Relaxed structures from a DFT study of these cases:
- solid Zr(C17H16)(Me)2 (C17H16 has SMILES CC(C)(c1ccc[cH-]1)c1cc[c-]2ccccc12); molecular crystal, 2 formula units per primitive cell
- gaseous Zr(C17H16)(Me)2 (C17H16 has SMILES CC(C)(c1ccc[cH-]1)c1cc[c-]2ccccc12); 2 formula units per primitive cell

They can include metastable forms, forms that only their symmetry keeps from distorting, and reference structures, such as a clean host or a free molecule. Many lattices were held, and may come from another functional.

The crystal (ZrC19H22), relaxed in rev-vdW-DF2 with the lattice free:
{"group": "P-1", "cell": {"a": 7.46, "b": 7.526, "c": 13.641, "alpha": 84.64, "beta": 88.13, "gamma": 80.86}, "sites": [["C", "2i", 0.0453, 0.729, 0.597], ["C", "2i", 0.0876, 0.6247, 0.3343], ["C", "2i", 0.1099, 0.2721, 0.1968], ["C", "2i", 0.1254, 0.6911, 0.0974], ["C", "2i", 0.1583, 0.2758, 0.3856], ["C", "2i", 0.1944, 0.7654, 0.3138], ["C", "2i", 0.2002, 0.4692, 0.3793], ["C", "2i", 0.2173, 0.2555, 0.1099], ["C", "2i", 0.2201, 0.2223, 0.282], ["C", "2i", 0.2608, 0.1563, 0.4698], ["C", "2i", 0.276, 0.9503, 0.7663], ["C", "2i", 0.2812, 0.9306, 0.8708], ["C", "2i", 0.3733, 0.6982, 0.3448], ["C", "2i", 0.3781, 0.5155, 0.3839], ["C", "2i", 0.3991, 0.1863, 0.1384], ["C", "2i", 0.4029, 0.1666, 0.2457], ["C", "2i", 0.4057, 0.4494, 0.8396], ["C", "2i", 0.4277, 0.9002, 0.7085], ["C", "2i", 0.4407, 0.8614, 0.9183], ["H", "2i", 0.0201, 0.3129, 0.886], ["H", "2i", 0.0349, 0.6756, 0.8024], ["H", "2i", 0.0546, 0.3669, 0.6847], ["H", "2i", 0.0707, 0.8698, 0.5935], ["H", "2i", 0.0895, 0.6744, 0.5265], ["H", "2i", 0.1302, 0.6507, 0.6553], ["H", "2i", 0.1472, 0.8332, 0.097], ["H", "2i", 0.1475, 0.0056, 0.7308], ["H", "2i", 0.1483, 0.9003, 0.279], ["H", "2i", 0.1549, 0.6475, 0.0226], ["H", "2i", 0.1569, 0.9702, 0.9133], ["H", "2i", 0.1682, 0.2837, 0.0348], ["H", "2i", 0.1967, 0.193, 0.5406], ["H", "2i", 0.2543, 0.0127, 0.4627], ["H", "2i", 0.3014, 0.5225, 0.7886], ["H", "2i", 0.3725, 0.4966, 0.9134], ["H", "2i", 0.3954, 0.3038, 0.8428], ["H", "2i", 0.4042, 0.173, 0.4724], ["H", "2i", 0.4172, 0.9176, 0.6286], ["H", "2i", 0.4458, 0.8441, 0.9986], ["H", "2i", 0.4881, 0.7719, 0.3378], ["H", "2i", 0.4991, 0.4258, 0.4111], ["Zr", "2i", 0.3077, 0.5071, 0.2069]]}

A free molecule (19 C, 22 H and 1 Zr atoms), relaxed in rev-vdW-DF2:
42
pbc="F F F"
H -3.296 0.793 -3.612
H -2.702 2.783 -2.251
H -1.857 -1.233 -3.583
H -0.69 2.832 -0.862
H 0.631 3.064 0.58
H 2.088 3.122 -0.442
H 2.226 3.145 1.339
H 3.681 1.286 1.581
H 3.841 1.249 -0.199
H 3.468 -0.238 0.699
H -0.674 -3.671 1.439
H 0.905 -3.598 0.623
H -0.58 -3.731 -0.343
H -2.991 -1.424 -0.683
H -3.083 0.194 0.05
H -3.171 -1.258 1.088
H -0.098 -2.061 3.462
H -1.97 -0.137 3.141
H 0.577 -2.363 -2.424
H 2.117 -1.293 2.159
H -0.914 1.805 1.624
H 2.41 -1.377 -0.757
C -2.397 0.767 -2.994
C -2.056 1.903 -2.214
C -1.603 -0.358 -2.981
C -0.928 1.928 -1.421
C 1.667 2.718 0.492
C 3.28 0.843 0.657
C 1.791 1.188 0.519
C -0.144 -3.263 0.56
C -2.688 -0.824 0.194
C 0.021 -1.129 2.915
C -0.957 -0.124 2.749
C 0.553 -1.377 -1.967
C 1.2 -0.711 2.236
C -0.387 0.914 1.961
C 1.536 -0.832 -1.11
C -0.436 -0.372 -2.178
C -0.067 0.794 -1.386
C 0.965 0.57 1.653
C 1.175 0.492 -0.709
Zr -0.44 -1.017 0.392

A free molecule (19 C, 22 H and 1 Zr atoms), relaxed in rev-vdW-DF2:
42
pbc="F F F"
H -3.296 0.792 -3.614
H -2.682 2.79 -2.272
H -1.878 -1.248 -3.564
H -0.67 2.833 -0.884
H 0.654 3.068 0.55
H 2.113 3.104 -0.47
H 2.248 3.142 1.312
H 3.689 1.274 1.568
H 3.848 1.215 -0.212
H 3.462 -0.259 0.703
H -0.702 -3.649 1.475
H 0.898 -3.586 0.7
H -0.561 -3.741 -0.303
H -2.969 -1.54 -0.616
H -3.073 0.165 -0.118
H -3.209 -1.131 1.108
H -0.113 -2.021 3.487
H -1.973 -0.091 3.143
H 0.553 -2.385 -2.403
H 2.106 -1.283 2.175
H -0.904 1.828 1.605
H 2.397 -1.399 -0.748
C -2.397 0.763 -2.996
C -2.045 1.904 -2.228
C -1.614 -0.369 -2.972
C -0.917 1.926 -1.435
C 1.687 2.712 0.467
C 3.284 0.824 0.649
C 1.798 1.182 0.508
C -0.151 -3.255 0.602
C -2.692 -0.824 0.182
C 0.012 -1.097 2.929
C -0.96 -0.088 2.751
C 0.537 -1.395 -1.953
C 1.194 -0.694 2.247
C -0.383 0.937 1.951
C 1.526 -0.851 -1.104
C -0.445 -0.385 -2.171
C -0.065 0.785 -1.39
C 0.967 0.581 1.648
C 1.176 0.479 -0.713
Zr -0.447 -1.012 0.403
